Relaxed surfaces of Li14ZnSn (P4/mmm)

Miller indices refer to the conventional cell with roughly a = 6.9 Å, c = 6.2 Å. A slab's termination, or an adsorbate's site, needn't be the most stable one. Unless it was free, the lattice is the bulk crystal's, which may come from another functional.

A (001) slab (28 Li, 2 Sn and 2 Zn atoms), relaxed in r2SCAN with the first 16 atoms held:
32
Lattice="6.8133 0 0 0 6.8133 0 0 0 25.4458" pbc="T T F"
Zn 0 0 10.372
Li 3.407 0 10.372
Li 0 3.407 10.372
Sn 3.407 3.407 10.372
Li 1.668 1.668 11.842
Li 5.146 1.668 11.842
Li 1.668 5.146 11.842
Li 5.146 5.146 11.842
Li 0 0 13.604
Li 3.407 0 13.604
Li 0 3.407 13.604
Li 3.407 3.407 13.604
Li 1.668 1.668 15.366
Li 5.146 1.668 15.366
Li 1.668 5.146 15.366
Li 5.146 5.146 15.366
Li 3.407 0 6.881
Li 0 3.407 6.881
Li 0 0 7.292
Li 3.407 3.407 7.289
Li 1.676 1.676 8.908
Li 5.137 1.676 8.908
Li 1.676 5.137 8.908
Li 5.137 5.137 8.908
Zn 0 0 16.815
Li 3.407 0 16.76
Li 0 3.407 16.76
Sn 3.407 3.407 16.842
Li 1.646 1.646 18.323
Li 5.167 1.646 18.323
Li 1.646 5.167 18.323
Li 5.167 5.167 18.323

A (101) slab (42 Li, 3 Sn and 3 Zn atoms), relaxed in r2SCAN with the first 16 atoms held:
48
Lattice="6.8133 0 0 0 9.3917 0 0 0 26.2155" pbc="T T F"
Li 1.668 3.952 11.829
Li 5.146 3.952 11.829
Zn 0 1.731 11.911
Li 3.407 1.731 11.911
Li 0 6.426 11.911
Li 3.407 6.426 11.911
Li 1.668 8.901 11.992
Li 5.146 8.901 11.992
Li 1.668 1.532 14.125
Li 5.146 1.532 14.125
Li 0 3.955 14.255
Li 3.407 3.955 14.255
Li 0 8.651 14.255
Sn 3.407 8.651 14.255
Li 1.668 6.378 14.386
Li 5.146 6.378 14.386
Li 1.659 8.624 7.015
Li 5.154 8.624 7.015
Li 0 1.735 7.214
Li 1.523 4.35 7.346
Li 5.29 4.35 7.346
Li 3.407 1.939 7.448
Li 3.407 6.372 7.493
Zn 0 6.565 7.743
Li 3.407 8.867 9.392
Sn 3.407 4.123 9.502
Li 0 8.821 9.524
Li 0 4.161 9.586
Li 1.745 6.415 9.644
Li 5.068 6.415 9.644
Li 1.63 1.876 9.699
Li 5.184 1.876 9.699
Li 3.407 1.415 16.548
Li 1.555 3.858 16.583
Li 5.258 3.858 16.583
Li 1.775 8.313 16.554
Li 5.038 8.313 16.554
Li 0 1.325 16.688
Li 3.407 5.984 16.652
Zn 0 6.159 16.67
Sn 3.407 3.528 18.626
Li 0 8.183 18.67
Li 1.719 5.751 18.82
Li 5.095 5.751 18.82
Li 0 3.544 18.955
Li 3.407 8.183 19.038
Li 1.823 1.315 19.068
Li 4.991 1.315 19.068

A (102) slab (56 Li, 4 Sn and 4 Zn atoms), relaxed in r2SCAN with the first 24 atoms held:
64
Lattice="6.8133 0 0 0 15.082 0 0 0 25.6963" pbc="T T F"
Li 1.668 9.435 11.225
Li 5.146 9.435 11.225
Li 1.668 2.019 11.49
Li 5.146 2.019 11.49
Zn 0 4.156 12.103
Li 3.407 4.156 12.103
Li 0 11.697 12.103
Li 3.407 11.697 12.103
Li 1.668 6.292 12.716
Li 5.146 6.292 12.716
Li 1.668 13.959 12.98
Li 5.146 13.959 12.98
Li 0 1.078 13.563
Sn 3.407 1.078 13.563
Li 0 8.619 13.563
Li 3.407 8.619 13.563
Li 1.668 3.279 14.145
Li 5.146 3.279 14.145
Li 1.668 10.945 14.41
Li 5.146 10.945 14.41
Li 0 5.541 15.023
Li 3.407 5.541 15.023
Zn 0 13.082 15.023
Li 3.407 13.082 15.023
Li 1.718 11.065 7.196
Li 5.096 11.065 7.196
Li 0 5.375 7.556
Li 0 13.309 7.751
Li 3.407 5.875 7.959
Sn 3.407 13.271 7.985
Li 1.828 0.508 8.187
Li 4.985 0.508 8.187
Li 1.569 8.215 8.484
Li 5.244 8.215 8.484
Li 3.407 2.989 9.069
Zn 0 10.332 9.234
Li 3.407 10.332 9.294
Li 0 2.837 9.37
Li 1.602 12.422 9.897
Li 5.212 12.422 9.897
Li 1.627 5.13 10.094
Li 5.186 5.13 10.094
Li 0 14.86 10.499
Li 0 7.273 10.597
Sn 3.407 7.319 10.582
Li 3.407 14.789 10.641
Li 1.711 0.114 15.594
Li 5.102 0.114 15.594
Li 1.72 7.846 15.736
Li 5.093 7.846 15.736
Li 3.407 2.44 16.288
Li 0 10.021 16.368
Sn 3.407 9.986 16.451
Li 0 2.375 16.659
Li 1.75 12.184 17.121
Li 5.064 12.184 17.121
Li 1.628 4.941 17.406
Li 5.185 4.941 17.406
Zn 0 7.243 17.568
Li 0 14.447 17.654
Li 3.407 7.257 17.793
Li 3.407 14.942 18.059
Li 1.566 9.336 18.51
Li 5.247 9.336 18.51
